Relaxed point defects in YSiBeN3 (Cc)

Each is one defect in a periodic cell, named by the atoms that it adds and removes. Nearby atoms may have rearranged, and its site needn't be the most stable one. Unless it was free, the lattice is the bulk crystal's, which may come from another functional.

Si in place of one N atom (Be12N35Si13Y12, charge -1), relaxed in r2SCAN:
72
Lattice="-0.0027 0 -9.5867 5.4558 7.8363 -4.7677 5.4558 -7.8363 -4.7677" pbc="T T T"
Be 8.579 -0.693 -16.541
N 7.739 -3.335 -14.912
N 8.703 -0.741 -14.925
N 7.636 1.862 -14.903
N 5.923 -6.21 -14.57
N 5.845 -1.257 -14.512
N 5.776 3.919 -14.499
Si 7.531 -1.729 -14.242
Be 8.711 0.752 -14.158
Si 7.456 3.457 -14.249
N 7.73 -1.869 -12.511
N 8.696 0.719 -12.48
N 7.672 3.329 -12.513
Y 5.295 -6.132 -12.399
N 5.773 -3.785 -12.167
Y 5.404 -1.23 -12.11
N 5.82 1.207 -12.111
Y 5.369 3.917 -12.053
N 5.867 6.219 -12.121
Si 7.467 -3.457 -11.854
Si 7.485 1.714 -11.859
Be 3.04 -3.313 -11.777
Be 3.048 1.881 -11.751
Be 8.567 -0.704 -11.742
N 3.144 -3.303 -10.154
N 7.695 -3.34 -10.12
N 2.122 -0.722 -10.118
N 8.771 -0.748 -10.115
N 3.29 1.847 -10.132
N 7.688 1.855 -10.12
Si 5.464 -6.393 -9.806
N 5.881 -1.199 -9.724
Y 5.417 1.212 -9.697
N 5.801 3.876 -9.69
Y 5.369 6.399 -9.723
Y 5.317 -3.703 -9.635
Si 7.545 -1.734 -9.457
Si 2.025 0.898 -9.483
Si 7.483 3.447 -9.452
Be 2.969 -1.892 -9.356
Be 8.505 0.67 -9.358
Be 3.052 3.285 -9.37
N 3.269 -1.851 -7.76
N 7.737 -1.872 -7.728
N 2.118 0.717 -7.748
N 8.707 0.729 -7.747
N 3.177 3.308 -7.738
N 7.701 3.313 -7.72
N 5.801 -3.823 -7.285
Y 5.426 -1.185 -7.298
N 5.837 1.192 -7.329
Y 5.367 3.937 -7.308
N 5.832 6.284 -7.297
Y 5.332 -6.36 -7.17
Si 7.502 -3.46 -7.058
Si 1.988 -0.894 -7.086
Be 3.031 -3.295 -6.992
Si 7.494 1.712 -7.047
Be 2.976 1.88 -6.952
N 3.204 -3.358 -5.365
N 2.244 -0.771 -5.35
N 3.304 1.83 -5.344
Y 5.408 -3.781 -4.968
Y 5.435 1.2 -4.891
Y 5.402 6.264 -4.883
Be 3.03 -1.941 -4.568
Si 2.112 0.813 -4.64
Be 3.021 3.265 -4.587
N 3.197 3.307 -2.959
N 3.25 -1.885 -2.948
N 2.235 0.677 -2.901
Si 1.993 -0.924 -2.277

Si in place of one N atom (Be12N35Si13Y12, charge +2, atomic moments summing to 0.6 μB), loosely relaxed in r2SCAN:
72
Lattice="-0.0027 0 -9.5867 5.4558 7.8363 -4.7677 5.4558 -7.8363 -4.7677" pbc="T T T"
Be 8.645 -0.706 -16.603
N 8.766 -0.727 -14.973
N 7.821 -3.333 -14.924
N 7.579 1.848 -14.95
N 5.923 -1.23 -14.528
N 5.733 3.787 -14.504
N 5.935 -6.049 -14.401
Si 7.593 -1.751 -14.265
Si 7.453 3.457 -14.285
Be 8.271 0.61 -14.241
N 8.989 0.799 -12.729
N 7.77 3.358 -12.572
N 7.827 -1.849 -12.544
Y 5.315 -6.094 -12.271
N 6.01 1.178 -12.202
N 5.803 -3.766 -12.058
Y 5.478 -1.167 -12.129
Y 5.406 3.824 -12.079
N 5.852 6.117 -12.103
Si 7.649 1.759 -11.946
Si 7.52 -3.431 -11.836
Be 3.044 -3.273 -11.806
Be 8.821 -0.741 -11.846
Be 3.013 1.86 -11.715
N 3.098 -3.264 -10.182
N 8.824 -0.702 -10.198
N 7.877 1.873 -10.225
N 7.74 -3.298 -10.113
N 1.978 -0.715 -10.082
N 3.299 1.774 -10.106
N 5.913 -1.169 -9.742
Y 5.494 1.246 -9.738
N 5.854 3.773 -9.723
Y 5.37 6.154 -9.725
Y 5.289 -3.569 -9.63
Si 4.907 -6.473 -9.48
Si 7.589 -1.684 -9.495
Si 7.569 3.436 -9.496
Be 8.617 0.695 -9.398
Si 1.993 0.894 -9.413
Be 3.055 3.242 -9.363
Be 2.905 -1.86 -9.349
N 7.794 -1.868 -7.767
N 3.288 -1.796 -7.76
N 8.747 0.732 -7.771
N 7.775 3.303 -7.762
N 1.999 0.694 -7.68
N 3.166 3.271 -7.728
N 5.83 1.218 -7.359
N 5.849 -3.835 -7.264
Y 5.474 -1.144 -7.314
Y 5.383 3.836 -7.337
N 5.807 6.154 -7.31
Si 7.556 -3.447 -7.066
Si 1.942 -0.94 -7.076
Si 7.508 1.708 -7.104
Be 3.086 -3.255 -7.012
Y 5.465 -6.129 -6.921
Be 2.863 1.871 -6.938
N 3.236 -3.295 -5.379
N 2.088 -0.809 -5.313
N 2.975 1.819 -5.309
Y 5.412 -3.65 -4.863
Y 5.307 1.314 -4.933
Y 5.342 6.14 -4.872
Si 1.933 0.712 -4.554
Be 2.941 3.275 -4.555
Be 2.99 -1.916 -4.537
N 3.26 -1.802 -2.93
N 3.213 3.261 -2.947
N 2.069 0.7 -2.84
Si 1.917 -0.953 -2.238

Si in place of one N atom (Be12N35Si13Y12, charge +4, atomic moments summing to 0.5 μB), loosely relaxed in r2SCAN:
72
Lattice="-0.0027 0 -9.5867 5.4558 7.8363 -4.7677 5.4558 -7.8363 -4.7677" pbc="T T T"
Be 8.619 -0.736 -16.578
N 7.667 -3.287 -14.929
N 8.932 -0.744 -14.93
N 7.619 1.8 -14.857
N 5.835 -6.441 -14.497
N 5.831 3.903 -14.537
N 6.164 -0.743 -14.39
Si 9.113 0.933 -14.374
Si 7.509 3.501 -14.255
Si 7.627 -1.71 -14.243
Be 7.017 0.448 -13.459
N 8.649 0.693 -12.642
N 7.724 -1.894 -12.513
N 7.782 3.387 -12.529
N 6.028 1.188 -12.274
Y 5.461 -6.412 -12.132
N 5.841 -4.049 -12.078
Y 5.4 -1.243 -12.05
Y 5.445 4.007 -12.124
N 5.941 6.33 -12.144
Si 7.5 -3.493 -11.842
Be 3.118 -3.327 -11.797
Si 7.597 1.844 -11.812
Be 3.051 1.945 -11.793
Be 8.597 -0.763 -11.745
N 3.239 -3.339 -10.176
N 2.236 -0.733 -10.161
N 3.264 1.896 -10.182
N 7.642 -3.272 -10.112
N 8.777 -0.71 -10.133
N 7.792 1.889 -10.121
Y 5.59 6.245 -9.76
N 5.854 -1.128 -9.694
Y 5.424 1.276 -9.707
N 5.908 3.934 -9.747
Y 5.362 -3.823 -9.619
Si 7.52 -1.672 -9.459
Si 2.069 0.866 -9.508
Si 7.59 3.489 -9.45
Be 3.113 -1.889 -9.391
Be 3.072 3.333 -9.398
Be 8.614 0.706 -9.339
N 3.403 -1.854 -7.776
N 2.236 0.711 -7.782
N 3.262 3.366 -7.781
N 7.678 -1.87 -7.711
N 8.73 0.731 -7.691
N 7.723 3.329 -7.714
N 5.913 -4.185 -7.325
N 5.796 1.314 -7.34
Y 5.422 4.017 -7.348
N 5.856 6.415 -7.345
Y 5.448 -6.495 -7.194
Y 5.483 -1.041 -7.239
Si 7.52 -3.499 -7.086
Si 2.122 -0.904 -7.15
Si 7.48 1.733 -7.087
Be 2.993 1.943 -7.059
Be 3.193 -3.28 -6.99
N 3.36 -3.347 -5.354
N 2.338 -0.762 -5.397
N 3.018 1.974 -5.422
Y 5.162 1.547 -5.022
Y 5.464 -4.096 -4.902
Y 5.445 6.389 -4.909
Si 2.103 0.774 -4.681
Be 3.142 -1.939 -4.583
Be 2.947 3.377 -4.577
N 3.298 -1.876 -2.976
N 2.224 0.723 -2.964
N 3.309 3.355 -2.99
Si 2.057 -0.913 -2.299

Si in place of one N atom (Be12N35Si13Y12, charge +6, atomic moments summing to 0.5 μB), loosely relaxed in r2SCAN:
72
Lattice="-0.0027 0 -9.5867 5.4558 7.8363 -4.7677 5.4558 -7.8363 -4.7677" pbc="T T T"
Be 9.229 -1.182 -16.467
N 7.711 -3.262 -14.903
N 8.852 -0.695 -14.944
N 7.699 1.849 -14.864
N 5.889 -1.132 -14.471
N 5.829 3.878 -14.439
Si 7.568 -1.653 -14.267
Y 5.405 1.216 -14.303
Si 7.527 3.486 -14.195
Be 8.638 0.696 -14.118
N 7.807 -1.86 -12.517
N 8.784 0.754 -12.452
N 7.705 3.326 -12.456
N 5.879 -3.886 -12.097
Y 5.456 -1.234 -12.069
Y 5.36 3.947 -12.099
N 5.823 1.247 -12.005
N 5.519 6.411 -12.038
Y 5.284 -6.26 -11.929
Si 7.586 -3.482 -11.912
Be 8.627 -0.693 -11.759
Si 7.508 1.727 -11.85
Be 2.832 1.853 -11.8
Be 3.097 -3.25 -11.73
N 7.886 -3.393 -10.182
N 2.855 1.908 -10.173
N 3.247 -3.293 -10.094
N 2.024 -0.716 -10.097
N 7.804 1.772 -10.045
N 8.742 -0.581 -9.935
Be 9.396 0.968 -9.907
Y 4.965 1.554 -9.802
N 5.865 -6.138 -9.731
Y 5.445 -3.858 -9.742
N 6.191 -1.036 -9.667
N 5.818 3.756 -9.664
Si 1.709 0.871 -9.464
Y 5.362 6.219 -9.488
Si 7.758 -1.928 -9.399
Be 2.884 3.326 -9.366
Si 7.519 3.446 -9.405
Be 2.922 -1.868 -9.314
Si 7.293 0.297 -9.186
N 6.417 0.869 -7.766
N 3.276 3.243 -7.793
N 8.016 -1.935 -7.718
N 3.099 -1.786 -7.697
N 1.887 0.767 -7.719
N 7.821 3.302 -7.681
Y 5.409 -6.111 -7.459
N 5.846 -3.739 -7.336
Y 5.394 -1.338 -7.222
Y 5.403 3.901 -7.199
N 5.807 6.137 -7.229
Si 7.566 -3.481 -7.037
Si 1.797 -0.863 -7.04
Si 7.69 1.747 -6.978
Be 2.905 1.862 -6.973
Be 3 -3.257 -6.943
N 3.295 1.728 -5.385
N 3.202 -3.334 -5.325
N 1.981 -0.765 -5.309
N 5.467 -6.4 -4.933
Y 5.4 6.233 -4.906
Y 5.373 -3.831 -4.837
Si 1.959 0.863 -4.7
Be 3.116 3.181 -4.601
Be 2.971 -1.883 -4.545
N 2.001 0.676 -2.958
N 3.208 3.226 -2.964
N 3.258 -1.813 -2.921
Si 1.937 -0.921 -2.263

Si in place of one Y atom (Be12N36Si13Y11, charge +1), loosely relaxed in r2SCAN:
72
Lattice="-0.0027 0 -9.5867 5.4558 7.8363 -4.7677 5.4558 -7.8363 -4.7677" pbc="T T T"
N 9.38 0.969 -17.141
Be 8.949 -0.723 -16.537
N 7.666 -3.359 -14.911
N 8.79 -0.791 -14.886
N 7.881 1.896 -14.901
N 5.875 -1.142 -14.505
N 5.846 3.752 -14.489
Si 7.509 -1.74 -14.253
Be 8.635 0.654 -14.154
Si 7.574 3.464 -14.233
N 7.61 -1.955 -12.495
N 8.738 0.663 -12.526
N 7.839 3.339 -12.505
N 5.876 -4.365 -12.077
Y 5.43 -1.01 -12.124
N 5.91 1.276 -12.074
Y 5.381 3.772 -12.096
N 5.707 6.077 -12.087
Si 7.523 -3.569 -11.84
Be 3.037 -3.177 -11.772
Si 7.607 1.729 -11.811
Si 5.528 -6.135 -11.742
Be 8.59 -0.755 -11.728
Be 2.852 1.86 -11.74
N 7.737 -3.338 -10.12
N 3.178 -3.203 -10.138
N 1.915 -0.7 -10.118
N 8.837 -0.71 -10.099
N 3.085 1.763 -10.098
N 7.908 1.868 -10.09
N 5.764 -6.263 -9.966
N 5.903 -1.242 -9.751
Y 5.363 -3.734 -9.73
Y 5.496 1.249 -9.658
N 5.857 3.737 -9.703
Y 5.348 6.115 -9.665
Si 7.596 -1.683 -9.454
Si 1.666 0.924 -9.532
Si 7.589 3.452 -9.462
Be 2.912 -1.778 -9.357
Be 9.219 0.881 -9.437
Be 2.997 3.234 -9.384
N 3.252 3.241 -7.763
N 7.84 -1.802 -7.719
N 3.159 -1.646 -7.743
N 1.563 0.832 -7.682
N 7.848 3.38 -7.733
Y 5.264 -6.132 -7.427
N 5.809 -3.769 -7.383
N 6.192 1.148 -7.371
Y 5.476 -1.224 -7.295
Y 5.48 3.797 -7.294
N 5.832 6.068 -7.342
Si 7.521 -3.417 -7.081
Si 1.746 -0.899 -7.082
Si 7.844 1.776 -7.052
Be 3.041 -3.17 -6.989
Be 2.837 1.87 -6.982
N 3.22 -3.233 -5.362
N 3.219 1.763 -5.39
N 1.962 -0.745 -5.342
N 5.558 -6.297 -5.185
Y 5.534 1.261 -5.013
Y 5.331 -3.998 -4.857
Y 5.331 6.112 -4.911
Si 1.895 0.866 -4.739
Be 2.981 -1.824 -4.572
Be 3.03 3.232 -4.592
N 1.904 0.742 -2.984
N 3.165 3.264 -2.955
N 3.258 -1.715 -2.939
Si 1.867 -0.893 -2.296

Si in place of one Be atom (Be11N36Si13Y12, charge +2), loosely relaxed in r2SCAN:
72
Lattice="-0.0027 0 -9.5867 5.4558 7.8363 -4.7677 5.4558 -7.8363 -4.7677" pbc="T T T"
Be 8.704 -0.742 -16.562
N 7.838 1.855 -14.958
N 7.75 -3.314 -14.907
N 8.818 -0.734 -14.938
N 5.9 -1.211 -14.512
N 5.844 3.729 -14.507
Si 7.581 -1.704 -14.258
Si 7.568 3.431 -14.268
Be 8.661 0.689 -14.171
N 7.795 -1.855 -12.528
N 8.821 0.719 -12.54
N 7.814 3.32 -12.537
N 5.84 -3.808 -12.089
Y 5.466 -1.182 -12.11
N 5.925 1.239 -12.068
Y 5.398 3.777 -12.097
N 5.819 6.084 -12.121
Y 5.352 -6.108 -11.87
Si 7.554 -3.435 -11.852
Si 7.606 1.717 -11.885
Be 3.063 -3.241 -11.791
Be 8.722 -0.73 -11.806
Be 2.873 1.859 -11.745
N 3.203 -3.262 -10.158
N 7.829 -3.28 -10.127
N 1.954 -0.755 -10.117
N 8.871 -0.715 -10.13
N 3.012 1.793 -10.116
N 7.934 1.873 -10.143
N 5.867 -6.055 -9.683
Y 5.411 -3.686 -9.666
N 5.93 -1.185 -9.737
Y 5.366 1.249 -9.714
N 5.839 3.692 -9.727
Y 5.357 6.12 -9.697
Si 7.589 -1.684 -9.455
Si 1.752 0.829 -9.451
Si 7.556 3.461 -9.467
Be 2.947 -1.849 -9.353
Si 9.165 0.841 -9.449
Be 2.96 3.251 -9.366
N 8.854 0.736 -7.752
N 3.194 3.269 -7.755
N 7.821 3.316 -7.75
N 7.791 -1.851 -7.737
N 3.242 -1.745 -7.746
N 1.903 0.743 -7.711
Y 5.362 -6.106 -7.432
N 5.811 -3.782 -7.267
Y 5.456 -1.173 -7.309
N 5.928 1.216 -7.345
Y 5.392 3.765 -7.315
N 5.83 6.068 -7.345
Si 7.532 -3.437 -7.052
Si 1.875 -0.911 -7.078
Si 7.584 1.72 -7.085
Be 3.05 -3.223 -7.008
Be 2.933 1.857 -6.966
N 3.174 -3.233 -5.372
N 3.253 1.788 -5.351
N 1.973 -0.703 -5.326
N 5.421 -6.422 -4.9
Y 5.354 -3.71 -4.878
Y 5.454 1.248 -4.917
Y 5.4 6.032 -4.919
Si 1.927 0.916 -4.671
Be 2.944 -1.822 -4.564
Be 3.045 3.258 -4.589
N 3.257 -1.777 -2.95
N 3.178 3.266 -2.951
N 1.984 0.7 -2.925
Si 1.893 -0.932 -2.299
